Relaxed structures from a DFT study of interstitial H in amorphous In-Ga oxide (In:Ga = 1:1)

They can include metastable forms and reference structures, such as a clean host or a free molecule. Learned potentials proposed many of the starting structures, and made any amorphous part.

A periodic cell (Ga36HIn36O108, charge +1), relaxed in r2SCAN:
181
Lattice="13.2129 0 0 0 13.2129 0 0 0 13.2129" pbc="T T T"
O 3.109 7.904 0.003
O 1.13 3.343 0.093
O 2.025 10.919 0.105
In 5.888 5.663 0.228
O 8.892 11.928 0.237
O 5.759 0.081 0.314
Ga 12.63 0.042 0.445
Ga 0.208 4.952 0.365
In 8.234 8.182 0.358
O 11.101 1.198 0.525
In 9.762 5.369 0.533
O 2.791 0.864 0.573
In 4.737 2.037 0.566
O 6.431 3.501 0.701
O 10.337 7.441 0.725
In 0.05 10.178 0.878
Ga 2.992 6.343 0.951
O 11.779 4.616 1.085
In 3.244 9.58 1.232
O 1.347 5.835 1.571
Ga 2.405 12.504 1.552
O 3.639 3.447 1.744
O 7.105 7.123 1.845
O 9.035 9.52 1.834
O 0.518 12.245 1.796
Ga 6.635 0.053 1.928
O 8.228 1.152 1.923
O 13.201 1.473 1.95
In 11.576 2.743 1.878
O 4.605 6.066 1.906
In 1.859 2.426 1.959
Ga 8.932 11.337 1.968
O 3.802 11.456 2.178
O 8.816 4.752 2.287
Ga 10.495 8.463 2.283
O 1.406 9.229 2.309
In 7.444 3.142 2.491
O 5.585 1.386 2.646
O 11.923 9.556 2.627
O 4.562 8.852 2.704
O 7.281 11.821 2.848
Ga 5.591 7.402 2.863
O 10.197 12.257 2.998
O 2.409 0.519 3.21
Ga 4.191 4.286 3.305
Ga 1.166 5.408 3.378
O 0.664 3.653 3.52
O 10.006 7.275 3.557
In 0.333 0.342 3.69
O 10.799 2.337 3.71
O 6.019 4.249 3.667
In 8.239 6.187 3.666
In 9.343 0.832 3.8
In 4.785 10.62 3.811
O 13.114 6.59 3.914
O 2.954 5.581 3.958
In 0.528 8.617 4.074
In 4.282 0.961 4.232
In 11.26 10.806 4.222
O 8.309 2.784 4.41
O 3.404 2.867 4.367
O 6.416 6.961 4.481
O 6.448 9.755 4.764
O 9.392 10.352 4.87
O 12.707 12.109 4.883
In 11.297 6.43 4.952
O 5.217 12.433 5.045
In 7.513 11.526 5.121
Ga 10.096 3.41 5.154
O 9.406 5.215 5.3
O 11.917 8.687 5.288
O 0.126 1.519 5.432
O 8.499 0.065 5.502
Ga 0.316 3.356 5.457
O 2.048 7.611 5.466
O 3.719 10.337 5.549
In 6.678 3.65 5.586
O 11.881 4.371 5.586
O 0.985 10.071 5.744
Ga 6.574 8.274 5.826
Ga 2.833 5.942 5.861
O 5.164 2.086 6.034
Ga 3.566 3.226 6.183
O 1.839 4.31 6.189
O 4.605 4.828 6.196
Ga 2.518 9.202 6.256
Ga 0.731 11.782 6.306
O 8.358 7.935 6.365
O 10.3 2.062 6.496
Ga 9.188 9.577 6.5
Ga 4.21 11.827 6.631
O 2.398 12.646 6.606
O 7.523 2.344 7.042
O 7.806 10.633 7.043
O 7.167 5.117 7.104
O 11.124 6.782 7.106
Ga 12.006 8.502 7.139
Ga 8.872 0.885 7.209
In 12.104 1.147 7.239
O 5.496 7.768 7.259
In 8.938 6.294 7.49
Ga 5.928 1.31 7.608
O 13.132 3.075 7.586
Ga 5.261 5.922 7.614
O 10.649 9.737 7.623
O 3.159 6.231 7.716
O 13.006 12.477 7.699
O 4.523 0.119 7.837
O 3.021 2.506 7.837
In 11.907 4.792 7.799
O 4.99 10.764 7.941
O 2.897 8.893 8
O 10.256 12.974 7.984
O 7.255 0.011 8.129
Ga 2.772 0.637 8.056
O 0.225 8.599 8.205
Ga 1.762 7.406 8.4
O 9.866 4.676 8.524
O 0.566 5.8 8.484
In 1.685 3.976 8.585
Ga 4.691 9.054 8.566
In 7.843 3.646 8.672
Ga 10.4 11.29 8.705
In 6.862 11.219 8.821
O 8.935 1.818 9.125
O 6.048 2.313 9.297
O 5.793 5.318 9.275
O 12.119 1.144 9.524
O 1.866 0.373 9.582
O 8.233 6.934 9.566
O 6.342 9.256 9.644
O 8.896 10.782 9.687
In 0.075 12.516 9.847
O 12.138 4.547 9.986
Ga 10.37 1.22 10.055
O 11.659 11.093 10.086
In 7.42 0.723 10.21
In 4.769 3.68 10.245
O 3.037 4.864 10.176
Ga 13.204 6.128 10.347
O 1.533 7.463 10.279
In 8.42 8.851 10.314
O 1.183 10.794 10.342
O 11.933 7.487 10.358
O 3.925 8.924 10.432
In 13.142 9.192 10.372
Ga 10.287 4.634 10.492
O 1.44 2.92 10.561
O 8.365 4.319 10.643
Ga 7.042 5.966 10.727
O 6.519 12.174 10.737
In 12.744 2.537 11.085
O 10.674 2.784 11.194
In 3.343 6.926 11.23
O 9.662 13.182 11.18
Ga 5.605 8.99 11.439
In 2.917 10.653 11.388
O 3.738 12.579 11.416
In 2.392 0.955 11.591
O 5.529 7.061 11.617
O 6.098 4.466 11.655
O 9.928 9.074 11.792
O 3.794 2.59 11.869
Ga 2.292 4.066 11.868
O 0.755 5.485 11.922
O 10.6 5.849 11.887
In 10.276 11.196 11.881
O 0.256 0.616 12.002
O 7.537 1.641 12.036
Ga 11.194 7.719 12.12
O 7.309 9.203 12.11
Ga 5.369 12.115 12.162
Ga 7.562 3.45 12.254
H 9.907 3.088 12.444
O 12.704 8.806 12.54
O 4.809 10.343 12.54
O 3.489 5.314 12.713
O 7.864 6.167 12.662
In 9.148 0.781 13.152
O 9.253 3.323 13.194
O 11.911 11.595 13.157

A periodic cell (Ga36HIn36O108, charge +1), relaxed in HSE06:
181
Lattice="13.2129 0 0 0 13.2129 0 0 0 13.2129" pbc="T T T"
O 3.111 7.898 0.032
O 1.159 3.352 0.107
O 2.025 10.873 0.122
In 5.902 5.661 0.22
O 8.914 11.928 0.233
O 5.762 0.099 0.291
Ga 12.64 0.056 0.445
Ga 0.22 4.942 0.373
In 8.213 8.178 0.371
O 11.094 1.192 0.543
In 9.765 5.382 0.527
O 2.795 0.858 0.581
In 4.725 2.041 0.567
O 6.428 3.491 0.693
O 10.309 7.46 0.715
In 0.041 10.186 0.888
Ga 3.007 6.321 0.951
O 11.783 4.602 1.075
In 3.188 9.547 1.291
O 1.359 5.831 1.574
Ga 2.409 12.507 1.569
O 3.639 3.432 1.766
O 7.109 7.142 1.849
O 9.015 9.525 1.834
O 0.529 12.264 1.785
Ga 6.63 0.066 1.91
O 8.214 1.171 1.913
In 1.857 2.42 1.944
In 11.573 2.738 1.87
O 4.628 6.066 1.883
O 13.198 1.484 1.964
Ga 8.917 11.341 1.958
O 3.768 11.423 2.202
O 8.784 4.777 2.263
Ga 10.476 8.476 2.281
O 1.357 9.229 2.342
In 7.434 3.163 2.488
O 5.562 1.372 2.634
O 11.886 9.583 2.623
O 4.547 8.84 2.729
O 7.275 11.835 2.83
Ga 5.595 7.399 2.859
O 10.161 12.275 3.001
O 2.41 0.527 3.213
Ga 4.184 4.253 3.333
Ga 1.177 5.403 3.377
O 0.686 3.652 3.528
O 10.025 7.27 3.548
In 0.35 0.362 3.694
O 10.769 2.354 3.684
O 6.006 4.223 3.688
In 8.261 6.201 3.66
In 9.317 0.856 3.784
In 4.769 10.611 3.828
O 13.125 6.574 3.926
O 2.964 5.567 3.962
In 0.525 8.598 4.111
In 4.287 0.963 4.231
In 11.254 10.851 4.185
O 3.407 2.847 4.397
O 8.298 2.797 4.4
O 6.445 6.971 4.468
O 6.442 9.764 4.767
O 12.742 12.093 4.843
O 9.423 10.349 4.874
In 11.305 6.432 4.96
O 5.18 12.436 5.034
Ga 10.1 3.414 5.146
In 7.543 11.508 5.093
O 9.422 5.216 5.272
O 11.936 8.636 5.305
O 0.1 1.529 5.427
O 8.478 0.066 5.47
Ga 0.317 3.362 5.454
O 2.067 7.611 5.459
In 6.691 3.646 5.6
O 11.886 4.373 5.596
O 3.71 10.335 5.559
Ga 6.583 8.274 5.825
O 0.981 10.057 5.77
Ga 2.829 5.936 5.863
O 5.178 2.103 6.048
Ga 3.574 3.228 6.202
O 1.838 4.309 6.194
O 4.601 4.835 6.214
Ga 2.52 9.195 6.268
Ga 0.734 11.776 6.293
O 8.36 7.939 6.385
O 10.296 2.055 6.478
Ga 9.198 9.579 6.502
Ga 4.207 11.83 6.629
O 2.393 12.634 6.62
O 7.537 2.334 7.045
O 7.811 10.639 7.016
O 7.189 5.094 7.126
O 11.116 6.767 7.118
Ga 8.87 0.865 7.187
In 12.09 1.157 7.233
Ga 12.008 8.483 7.154
O 5.502 7.774 7.258
In 8.929 6.3 7.513
Ga 5.931 1.314 7.608
O 13.118 3.074 7.6
Ga 5.231 5.937 7.63
O 10.659 9.731 7.616
O 3.16 6.245 7.71
O 13.007 12.496 7.669
O 4.517 0.129 7.826
O 2.996 2.495 7.83
In 11.907 4.795 7.805
O 4.997 10.771 7.935
O 10.252 12.951 7.932
O 2.903 8.886 8.008
O 7.251 0.016 8.122
Ga 2.768 0.63 8.06
O 0.226 8.571 8.223
Ga 1.77 7.396 8.42
O 9.868 4.682 8.525
O 0.577 5.78 8.504
In 1.673 3.954 8.595
Ga 4.692 9.069 8.571
In 7.879 3.627 8.663
Ga 10.396 11.289 8.696
In 6.869 11.224 8.8
O 8.941 1.794 9.13
O 6.051 2.329 9.293
O 5.773 5.346 9.284
O 12.104 1.116 9.518
O 1.856 0.37 9.584
O 8.23 6.953 9.576
O 6.337 9.274 9.647
O 8.88 10.77 9.639
In 0.084 12.492 9.797
O 12.125 4.551 9.982
Ga 10.366 1.218 10.078
O 11.662 11.107 10.069
In 7.401 0.742 10.194
O 3.04 4.839 10.168
In 4.779 3.692 10.254
O 1.549 7.448 10.295
In 8.418 8.867 10.318
Ga 13.207 6.115 10.355
O 11.96 7.488 10.379
O 3.922 8.924 10.441
In 13.169 9.175 10.391
O 1.181 10.787 10.368
Ga 10.286 4.638 10.498
O 1.426 2.92 10.56
O 8.365 4.32 10.629
Ga 7.035 5.972 10.719
O 6.503 12.205 10.706
In 12.74 2.514 11.047
O 10.687 2.781 11.192
O 9.697 13.164 11.195
In 3.351 6.936 11.251
Ga 5.609 8.998 11.435
In 2.918 10.645 11.418
O 3.712 12.575 11.43
In 2.382 0.954 11.597
O 5.526 7.066 11.625
O 6.108 4.466 11.653
O 9.95 9.108 11.755
O 3.791 2.583 11.866
Ga 2.289 4.063 11.858
O 0.747 5.463 11.924
O 10.589 5.866 11.885
In 10.321 11.203 11.888
O 0.261 0.652 12.02
O 7.588 1.647 12.014
Ga 11.186 7.739 12.116
O 7.32 9.176 12.106
Ga 5.364 12.133 12.137
Ga 7.573 3.452 12.249
H 9.909 3.1 12.447
O 4.832 10.365 12.506
O 12.693 8.82 12.552
O 3.483 5.316 12.697
O 7.856 6.162 12.666
In 9.158 0.767 13.148
O 9.26 3.35 13.182
O 11.93 11.606 13.165

A periodic cell (Ga36HIn36O108, net moment 1 μB), relaxed in r2SCAN:
181
Lattice="13.2129 0 0 0 13.2129 0 0 0 13.2129" pbc="T T T"
O 2.018 10.894 0.102
O 9.041 3.269 0.248
O 1.242 3.365 0.171
In 5.768 5.561 0.165
O 8.922 12.062 0.227
O 5.764 0.044 0.309
Ga 0.25 4.929 0.377
In 8.221 8.149 0.396
Ga 12.648 13.202 0.437
O 11.144 1.142 0.538
In 9.72 5.276 0.511
O 2.786 0.846 0.591
In 4.731 1.994 0.599
O 6.33 3.485 0.722
O 10.315 7.392 0.735
In 0.059 10.14 0.881
Ga 2.998 6.356 0.969
O 11.808 4.617 1.111
In 3.258 9.575 1.222
O 1.352 5.866 1.587
Ga 2.402 12.499 1.575
In 11.578 2.712 1.85
O 3.65 3.45 1.76
O 9.12 9.581 1.75
O 0.516 12.227 1.799
Ga 6.661 0.049 1.916
O 8.23 1.146 1.944
O 4.637 6.099 1.89
Ga 8.982 11.396 1.924
O 0.017 1.478 1.962
In 1.888 2.421 2.024
O 7.205 7.244 1.998
O 3.792 11.439 2.187
Ga 10.507 8.46 2.261
O 1.427 9.206 2.31
In 7.622 3.224 2.357
O 8.912 4.872 2.395
O 5.519 1.296 2.63
O 11.954 9.529 2.635
O 4.558 8.843 2.705
O 7.322 11.815 2.839
Ga 5.612 7.408 2.882
O 10.235 12.263 3.014
O 2.395 0.488 3.238
Ga 4.234 4.254 3.316
Ga 1.197 5.41 3.39
O 0.682 3.662 3.541
O 6.064 4.204 3.619
O 10.028 7.37 3.625
In 0.307 0.335 3.689
O 10.839 2.324 3.704
In 8.257 6.287 3.734
In 9.347 0.838 3.794
In 4.79 10.605 3.81
O 13.13 6.578 3.93
O 2.989 5.564 3.957
In 0.537 8.608 4.074
In 4.28 0.928 4.241
In 11.265 10.782 4.218
O 3.402 2.843 4.365
O 8.362 2.797 4.372
O 6.363 6.935 4.536
O 6.461 9.733 4.745
O 9.402 10.343 4.881
O 12.714 12.089 4.883
In 11.312 6.43 4.963
Ga 10.116 3.408 5.143
In 7.531 11.512 5.094
O 5.228 12.402 5.056
O 9.43 5.231 5.334
O 11.941 8.692 5.308
O 0.15 1.516 5.438
O 8.53 0.045 5.508
Ga 0.325 3.359 5.46
In 6.704 3.618 5.525
O 2.064 7.586 5.463
O 11.887 4.363 5.596
O 3.744 10.299 5.557
O 1.012 10.055 5.734
Ga 6.556 8.275 5.845
Ga 2.856 5.921 5.869
O 5.159 2.065 6.021
Ga 3.562 3.206 6.184
O 1.846 4.296 6.195
O 4.594 4.812 6.183
Ga 2.532 9.173 6.258
Ga 0.738 11.759 6.3
O 8.351 7.916 6.358
O 10.324 2.034 6.486
Ga 9.181 9.56 6.503
Ga 4.218 11.797 6.634
O 2.403 12.619 6.606
O 7.515 2.339 7.006
O 7.78 10.601 7.025
O 7.157 5.107 7.056
O 11.13 6.778 7.12
Ga 8.865 0.894 7.202
In 12.144 1.146 7.232
Ga 12.005 8.495 7.154
O 5.495 7.75 7.284
In 8.938 6.264 7.478
Ga 5.933 1.287 7.587
O 13.133 3.071 7.593
Ga 5.295 5.886 7.593
O 10.643 9.734 7.625
O 3.159 6.213 7.73
O 12.995 12.446 7.687
O 4.527 0.095 7.825
O 3.018 2.485 7.843
In 11.886 4.778 7.822
O 2.887 8.872 8.007
O 4.976 10.738 7.956
Ga 2.781 0.613 8.056
O 10.239 12.99 8.096
O 7.253 13.199 8.105
O 0.217 8.582 8.227
Ga 1.753 7.379 8.409
O 9.838 4.644 8.515
O 0.561 5.772 8.506
In 1.67 3.94 8.617
Ga 4.68 9.028 8.583
In 7.802 3.643 8.665
Ga 10.394 11.261 8.737
In 6.856 11.196 8.813
O 8.9 1.814 9.071
O 5.821 5.237 9.243
O 6.038 2.274 9.267
O 12.162 1.109 9.502
O 1.878 0.341 9.578
O 8.205 6.915 9.564
O 6.334 9.239 9.656
O 8.874 10.744 9.674
In 0.083 12.486 9.848
Ga 10.364 1.109 9.904
O 12.107 4.532 9.992
O 11.652 11.075 10.11
In 7.435 0.695 10.203
In 4.764 3.62 10.231
O 3.039 4.821 10.193
O 1.521 7.443 10.287
In 8.413 8.82 10.334
O 1.175 10.758 10.344
Ga 13.186 6.092 10.369
O 11.92 7.456 10.386
O 3.911 8.911 10.436
In 13.125 9.162 10.405
Ga 10.258 4.526 10.525
O 1.396 2.891 10.595
O 8.34 4.312 10.652
Ga 7.033 5.926 10.729
O 6.505 12.151 10.717
In 12.673 2.493 11.101
O 10.566 2.675 11.068
O 9.629 13.171 11.127
In 3.322 6.903 11.227
Ga 5.596 8.959 11.441
In 2.913 10.637 11.389
O 3.732 12.56 11.424
In 2.377 0.936 11.602
O 6.091 4.408 11.627
O 5.503 7.024 11.562
O 9.932 9.073 11.792
O 3.784 2.563 11.872
Ga 2.309 4.023 11.885
O 0.783 5.471 11.932
O 10.547 5.809 11.886
In 10.241 11.218 11.913
O 0.263 0.55 11.993
O 7.47 1.635 12.006
Ga 11.164 7.684 12.143
O 7.298 9.152 12.129
Ga 5.373 12.099 12.155
Ga 7.583 3.434 12.286
O 4.809 10.323 12.54
O 12.698 8.751 12.566
H 11.979 3.436 12.659
O 3.508 5.31 12.733
O 7.776 6.136 12.724
In 9.197 0.976 13.073
O 3.108 7.899 13.204
O 11.916 11.546 13.16

A periodic cell (Ga36HIn36O108, net moment 1 μB), relaxed in HSE06:
181
Lattice="13.2129 0 0 0 13.2129 0 0 0 13.2129" pbc="T T T"
O 3.127 7.9 0.015
O 9.213 3.279 0.058
O 1.174 3.353 0.12
O 2.04 10.865 0.12
In 5.829 5.577 0.179
O 5.765 0.063 0.305
O 8.916 11.982 0.254
Ga 12.653 0.027 0.44
Ga 0.226 4.939 0.376
In 8.224 8.133 0.41
O 11.127 1.173 0.504
In 9.749 5.297 0.516
O 2.797 0.847 0.579
In 4.737 2.014 0.583
O 6.393 3.473 0.717
O 10.315 7.411 0.742
In 0.068 10.161 0.898
Ga 3.02 6.335 0.951
O 11.794 4.596 1.075
In 3.229 9.55 1.278
O 1.368 5.854 1.562
Ga 2.423 12.502 1.578
In 11.545 2.721 1.84
O 3.645 3.428 1.77
O 9.079 9.542 1.802
O 0.542 12.253 1.786
Ga 6.644 0.049 1.92
O 8.219 1.158 1.941
In 1.862 2.417 1.944
O 4.655 6.088 1.867
O 13.198 1.486 1.962
O 7.197 7.2 1.974
Ga 8.943 11.351 1.962
O 3.785 11.421 2.209
O 8.841 4.797 2.332
Ga 10.502 8.456 2.283
O 1.4 9.218 2.341
In 7.513 3.184 2.455
O 5.541 1.327 2.634
O 11.928 9.551 2.632
O 4.578 8.843 2.725
Ga 5.617 7.393 2.875
O 7.297 11.821 2.853
O 10.198 12.265 3.008
O 2.414 0.514 3.216
Ga 4.207 4.228 3.338
Ga 1.217 5.423 3.363
O 0.721 3.673 3.504
O 10.044 7.305 3.601
In 0.347 0.357 3.679
O 10.81 2.33 3.696
O 6.029 4.188 3.673
In 8.276 6.236 3.693
In 9.343 0.839 3.789
In 4.793 10.606 3.832
O 13.154 6.571 3.937
O 3 5.568 3.953
In 0.543 8.599 4.103
In 4.288 0.944 4.235
In 11.276 10.826 4.187
O 3.412 2.835 4.405
O 8.34 2.782 4.412
O 6.408 6.935 4.512
O 6.45 9.752 4.801
O 9.433 10.339 4.868
O 12.744 12.106 4.852
In 11.331 6.411 4.958
In 7.554 11.501 5.107
O 5.21 12.426 5.053
Ga 10.122 3.391 5.153
O 9.442 5.207 5.315
O 11.961 8.646 5.306
O 0.18 1.558 5.411
Ga 0.365 3.394 5.397
O 8.545 0.036 5.499
O 2.092 7.612 5.455
In 6.716 3.64 5.583
O 11.909 4.347 5.595
O 3.719 10.335 5.56
Ga 6.566 8.249 5.839
O 0.993 10.06 5.774
Ga 2.856 5.937 5.864
O 5.195 2.103 6.048
Ga 3.586 3.226 6.205
O 1.854 4.318 6.185
O 4.601 4.837 6.209
Ga 2.53 9.195 6.273
Ga 0.739 11.78 6.29
O 8.353 7.922 6.379
O 10.343 1.998 6.507
Ga 9.201 9.55 6.482
Ga 4.226 11.818 6.638
O 2.399 12.624 6.631
O 7.56 2.335 7.044
O 7.864 10.654 7.04
O 7.18 5.083 7.122
O 11.146 6.755 7.11
Ga 12.038 8.462 7.146
Ga 8.855 0.874 7.186
In 12.213 1.227 7.195
O 5.507 7.76 7.287
In 8.941 6.27 7.479
Ga 5.936 1.308 7.597
O 13.157 3.091 7.627
Ga 5.252 5.916 7.633
O 10.665 9.688 7.605
O 3.164 6.238 7.722
O 12.983 12.513 7.654
O 4.527 0.119 7.829
O 3.01 2.496 7.835
In 11.923 4.793 7.811
O 5.024 10.755 7.938
O 2.913 8.885 8.012
O 7.254 0.012 8.117
Ga 2.783 0.63 8.059
O 0.239 8.57 8.23
O 10.172 12.897 8.151
Ga 1.779 7.392 8.425
O 9.873 4.673 8.514
O 0.587 5.78 8.514
In 1.689 3.956 8.619
Ga 4.702 9.057 8.588
In 7.889 3.624 8.674
Ga 10.392 11.146 8.748
In 6.892 11.206 8.817
O 8.952 1.792 9.162
O 6.047 2.314 9.274
O 5.775 5.306 9.284
O 12.109 1.111 9.505
O 1.862 0.364 9.576
O 8.228 6.917 9.579
O 6.343 9.26 9.669
O 8.873 10.7 9.683
Ga 10.337 0.779 9.754
In 0.105 12.468 9.79
O 12.113 4.55 9.976
O 11.681 11.073 10.09
In 7.364 0.768 10.197
O 3.038 4.823 10.186
In 4.776 3.661 10.255
O 1.551 7.447 10.3
Ga 13.206 6.101 10.362
O 11.961 7.478 10.396
In 8.412 8.806 10.362
O 3.926 8.918 10.447
In 13.178 9.157 10.418
O 1.196 10.769 10.359
Ga 10.277 4.675 10.493
O 1.391 2.91 10.575
O 8.37 4.323 10.632
Ga 7.034 5.932 10.723
O 6.515 12.199 10.703
In 12.699 2.455 11.045
In 3.35 6.918 11.242
O 9.732 13.125 11.214
O 10.693 2.881 11.276
Ga 5.61 8.969 11.45
In 2.93 10.634 11.417
O 3.728 12.563 11.423
In 2.387 0.938 11.598
O 6.125 4.405 11.641
O 5.517 7.032 11.596
O 9.954 9.091 11.79
O 3.781 2.569 11.867
Ga 2.285 4.041 11.868
O 0.761 5.464 11.928
O 10.553 5.886 11.887
O 0.266 0.608 12.002
O 7.533 1.628 12.022
In 10.302 11.184 11.953
Ga 11.188 7.72 12.148
O 7.315 9.126 12.144
Ga 5.38 12.115 12.141
H 10.224 2.948 12.167
Ga 7.62 3.435 12.29
O 4.842 10.348 12.518
O 12.709 8.79 12.572
O 3.503 5.303 12.71
O 7.806 6.126 12.717
In 9.164 0.842 13.13
O 11.943 11.57 13.185

A periodic cell (Ga36HIn36O108, charge -1), relaxed in r2SCAN:
181
Lattice="13.2129 0 0 0 13.2129 0 0 0 13.2129" pbc="T T T"
O 2.005 10.879 0.099
O 1.399 3.423 0.245
In 5.77 5.56 0.171
O 8.906 12.04 0.203
O 5.781 0.056 0.294
O 9.074 3.276 0.273
Ga 0.186 4.842 0.374
In 8.207 8.129 0.394
Ga 12.641 13.178 0.433
O 2.796 0.842 0.597
O 11.096 1.045 0.575
In 4.738 2 0.596
In 9.794 5.28 0.562
O 6.352 3.482 0.714
O 10.304 7.416 0.723
In 0.052 10.126 0.877
Ga 2.975 6.337 0.962
In 3.241 9.57 1.224
O 11.824 4.759 1.351
O 1.33 5.865 1.574
Ga 2.388 12.515 1.593
In 11.555 2.736 1.703
O 9.103 9.574 1.748
O 3.701 3.435 1.794
O 0.503 12.23 1.8
Ga 6.651 0.043 1.918
O 8.215 1.138 1.93
O 0.014 1.509 1.922
O 4.626 6.102 1.892
Ga 8.975 11.389 1.906
O 7.182 7.269 2.008
In 1.91 2.432 2.054
O 3.772 11.44 2.19
Ga 10.498 8.466 2.257
O 1.417 9.212 2.318
In 7.632 3.231 2.354
O 8.865 4.91 2.39
O 5.506 1.277 2.635
O 11.946 9.531 2.628
O 4.527 8.844 2.717
O 7.312 11.798 2.818
Ga 5.587 7.411 2.888
O 10.225 12.243 3.008
O 2.371 0.496 3.25
Ga 4.24 4.265 3.341
Ga 1.184 5.405 3.363
O 10.837 2.346 3.611
O 0.726 3.65 3.572
O 6.072 4.213 3.632
O 10.023 7.378 3.624
In 0.253 0.383 3.666
In 8.239 6.309 3.746
In 9.37 0.845 3.763
In 4.772 10.609 3.812
O 2.982 5.569 3.964
O 13.148 6.579 3.967
In 0.544 8.606 4.085
In 11.272 10.778 4.22
In 4.266 0.933 4.25
O 3.402 2.849 4.386
O 8.367 2.796 4.354
O 6.342 6.946 4.545
O 6.457 9.732 4.714
In 11.31 6.41 4.942
O 9.409 10.344 4.891
O 12.714 12.103 4.87
Ga 10.136 3.401 5.091
In 7.537 11.5 5.067
O 5.213 12.403 5.053
O 9.431 5.225 5.317
O 11.943 8.712 5.302
O 0.131 1.512 5.444
O 8.498 0.052 5.456
Ga 0.332 3.354 5.468
In 6.712 3.615 5.527
O 2.061 7.598 5.476
O 11.89 4.354 5.59
O 3.754 10.287 5.575
O 1.016 10.076 5.734
Ga 6.551 8.296 5.848
Ga 2.839 5.919 5.869
O 5.154 2.067 6.03
Ga 3.557 3.212 6.205
O 1.846 4.294 6.22
O 4.596 4.812 6.187
O 8.352 7.902 6.335
Ga 2.522 9.181 6.278
Ga 0.741 11.787 6.288
O 10.322 2.02 6.426
Ga 9.177 9.549 6.504
Ga 4.218 11.802 6.636
O 2.414 12.632 6.596
O 7.521 2.325 6.987
O 7.735 10.553 6.998
O 7.158 5.093 7.073
O 11.135 6.769 7.1
Ga 12.003 8.486 7.144
Ga 8.876 0.871 7.159
In 12.112 1.126 7.245
O 5.5 7.766 7.289
In 8.936 6.256 7.467
Ga 5.941 1.285 7.581
O 13.119 3.056 7.595
Ga 5.27 5.9 7.598
O 10.633 9.707 7.634
O 3.178 6.239 7.719
O 13.028 12.459 7.7
O 4.532 0.097 7.833
In 11.891 4.776 7.824
O 3.013 2.479 7.86
O 10.264 12.939 7.941
O 2.877 8.878 8.025
O 4.959 10.746 7.971
Ga 2.784 0.606 8.064
O 7.253 13.183 8.083
O 0.217 8.562 8.217
Ga 1.756 7.363 8.415
O 9.842 4.641 8.502
O 0.579 5.75 8.521
Ga 4.673 9.032 8.589
In 7.836 3.619 8.651
In 1.631 3.878 8.674
Ga 10.401 11.274 8.71
In 6.852 11.195 8.799
O 8.915 1.769 9.011
O 6.058 2.282 9.256
O 5.789 5.271 9.252
O 12.138 1.119 9.529
O 1.884 0.339 9.585
O 8.205 6.924 9.552
O 8.87 10.754 9.638
O 6.334 9.247 9.656
In 0.074 12.513 9.879
Ga 10.359 1.201 9.966
O 12.102 4.533 9.991
O 11.645 11.085 10.094
In 7.455 0.685 10.188
In 4.776 3.623 10.231
O 3.032 4.805 10.198
O 1.527 7.438 10.293
In 8.418 8.829 10.319
O 1.165 10.761 10.341
Ga 13.196 6.075 10.389
O 11.93 7.444 10.38
O 3.913 8.92 10.443
In 13.127 9.156 10.396
Ga 10.26 4.524 10.538
O 1.382 2.868 10.641
O 8.335 4.335 10.633
Ga 7.025 5.933 10.717
O 6.498 12.158 10.706
O 10.505 2.702 11.061
O 9.61 13.17 11.098
In 12.633 2.531 11.227
In 3.332 6.908 11.232
Ga 5.605 8.971 11.443
In 2.903 10.643 11.39
O 3.722 12.564 11.428
In 2.367 0.95 11.611
O 6.1 4.413 11.626
O 5.513 7.042 11.56
O 9.95 9.077 11.753
O 3.811 2.554 11.867
Ga 2.325 4.028 11.906
O 10.565 5.803 11.908
In 10.244 11.218 11.893
O 0.265 0.497 11.994
O 7.491 1.664 11.978
O 0.781 5.454 11.954
Ga 11.168 7.682 12.135
O 7.314 9.159 12.124
Ga 5.367 12.108 12.148
Ga 7.617 3.463 12.288
O 4.813 10.331 12.54
O 12.703 8.743 12.557
O 3.548 5.322 12.726
O 7.778 6.127 12.729
H 12.31 3.284 12.812
In 9.17 0.957 13.068
O 3.104 7.893 13.209
O 11.909 11.517 13.154
